Relaxed surfaces of Ba2CaMoO6 (I4/m)

Miller indices refer to the conventional cell with roughly a = 5.9 Å, c = 8.4 Å. A slab's termination, or an adsorbate's site, needn't be the most stable one. Unless it was free, the lattice is the bulk crystal's, which may come from another functional.

A (110) slab (6 Ba, 3 Ca, 3 Mo and 18 O atoms), relaxed in r2SCAN+rVV10 with the first 10 atoms held:
30
Lattice="5.9166 0 0 -0.0431 5.9164 0 0 0 26.6346" pbc="T T F"
O 2.772 2.792 12.068
Ba 2.958 0 12.248
Ba -0.022 2.958 12.248
O 0.165 0.166 12.428
O 4.532 4.565 14.098
Mo 0 0 14.332
O 4.553 1.354 14.332
Ca 2.937 2.958 14.332
O 1.32 4.563 14.332
O 1.342 1.352 14.566
O 5.539 5.58 7.903
O 3.071 3.093 8.243
Ba 5.842 3.096 8.225
Ba 3.054 5.865 8.225
O 1.595 1.607 9.949
Ca 0.013 0.013 10.105
Mo 2.926 2.947 10.146
O 4.309 1.61 10.164
O 1.579 4.32 10.164
O 4.277 4.309 10.372
O 5.723 5.765 16.282
Ba 2.936 0.036 16.466
Ba 0.015 2.936 16.466
O 3.17 3.193 16.495
O 4.26 1.607 18.339
Mo 2.975 2.997 18.283
O 1.576 4.272 18.339
O 1.638 1.65 18.383
Ca 5.858 5.901 18.643
O 4.179 4.209 18.91

A (001) slab (6 Ba, 3 Ca, 3 Mo and 18 O atoms), relaxed in r2SCAN+rVV10 with the first 10 atoms held:
30
Lattice="5.895 0 0 0 5.895 0 0 0 26.4753" pbc="T T F"
Ca 0 0 12.099
O 1.766 1.435 12.099
O 4.46 1.766 12.099
Mo 2.947 2.947 12.099
O 1.435 4.129 12.099
O 4.129 4.46 12.099
O 2.947 2.947 14.02
Ba 2.947 0 14.198
Ba 0 2.947 14.198
O 0 0 14.376
Ca 2.947 2.947 7.746
O 1.288 1.343 7.925
O 4.552 1.288 7.925
O 1.343 4.607 7.925
O 4.607 4.552 7.925
Mo 0 0 8.135
O 0 0 9.935
Ba 2.947 0 9.926
Ba 0 2.947 9.926
O 2.947 2.947 10.13
Mo 0 0 16.314
O 4.36 1.152 16.303
O 1.152 1.535 16.303
O 4.743 4.36 16.303
O 1.535 4.743 16.303
Ca 2.947 2.947 16.369
O 0 0 18.236
Ba 2.947 0 18.281
Ba 0 2.947 18.281
O 2.947 2.947 18.59
